Relaxed point defects in LiHf2N3 (P-3m1)

Each is one defect in a periodic cell, named by the atoms that it adds and removes. Nearby atoms may have rearranged, and its site needn't be the most stable one. Unless it was free, the lattice is the bulk crystal's, which may come from another functional.

One N vacancy (Hf24Li12N35), relaxed in PBEsol:
71
Lattice="6.3976 0 -7.685 -3.1988 5.5405 -7.685 0 0 23.0549" pbc="T T T"
N 3.2 5.531 -11.514
Hf 1.607 4.618 -10.103
N 3.203 3.678 -9.105
Li 4.665 2.835 -7.758
N 3.223 1.833 -6.238
N -1.599 4.645 -6.238
N 1.605 4.614 -6.245
Hf 0.01 3.685 -5.256
Hf 4.74 0.889 -5.183
Hf 3.206 3.689 -5.242
N 3.221 0.012 -3.839
N 1.593 2.774 -3.845
N 4.789 2.774 -3.829
Hf 0 1.847 -2.417
Hf 3.205 1.849 -2.426
Hf -1.605 4.622 -2.426
Hf 1.594 4.624 -2.434
N 1.6 0.923 -1.425
N 4.8 0.924 -1.429
N 0 3.694 -1.425
N 3.183 3.698 -1.42
Li 1.722 2.853 -0.073
Li 3.17 0.016 0.008
Li 6.384 0.012 -0.001
Li 0 5.508 0.008
N 3.175 1.834 1.447
N -1.577 4.603 1.447
N 1.575 4.604 1.447
Hf 4.808 0.919 2.428
Hf 3.191 3.69 2.443
Hf 1.658 0.891 2.502
Hf -0.001 3.761 2.502
N 3.177 0.014 3.846
N 6.389 -0.001 3.838
N -0.001 5.515 3.846
N 1.607 2.776 3.856
Hf 0 1.847 5.251
Hf 3.194 1.853 5.267
Hf -1.603 4.61 5.267
Hf 1.598 4.61 5.259
N 4.8 0.925 6.247
N 1.598 0.925 6.256
N 0 3.692 6.256
N 3.21 3.705 6.264
Li 3.209 5.393 7.612
Li -1.582 2.776 7.684
Li 1.596 2.752 7.684
Li 4.803 2.758 7.674
N 0 1.847 9.117
N 3.199 1.853 9.125
N -1.605 4.614 9.125
N 1.6 4.644 9.132
Hf 1.598 0.935 10.113
Hf 4.801 0.936 10.114
Hf -0.009 3.687 10.113
Hf 3.2 3.702 10.128
N -1.596 2.778 11.523
N 1.604 2.763 11.523
N 4.799 2.763 11.525
Hf 0 1.847 12.935
Hf 3.196 1.839 12.936
Hf -1.591 4.618 12.936
N 1.597 0.924 13.932
N 4.798 0.923 13.945
N 0.001 3.691 13.932
Li 0.008 0.01 15.359
Li 3.227 0.017 15.378
Li 1.586 2.772 15.359
N 0 1.847 16.799
Hf 1.587 0.92 17.799
N 0.006 0.004 19.21
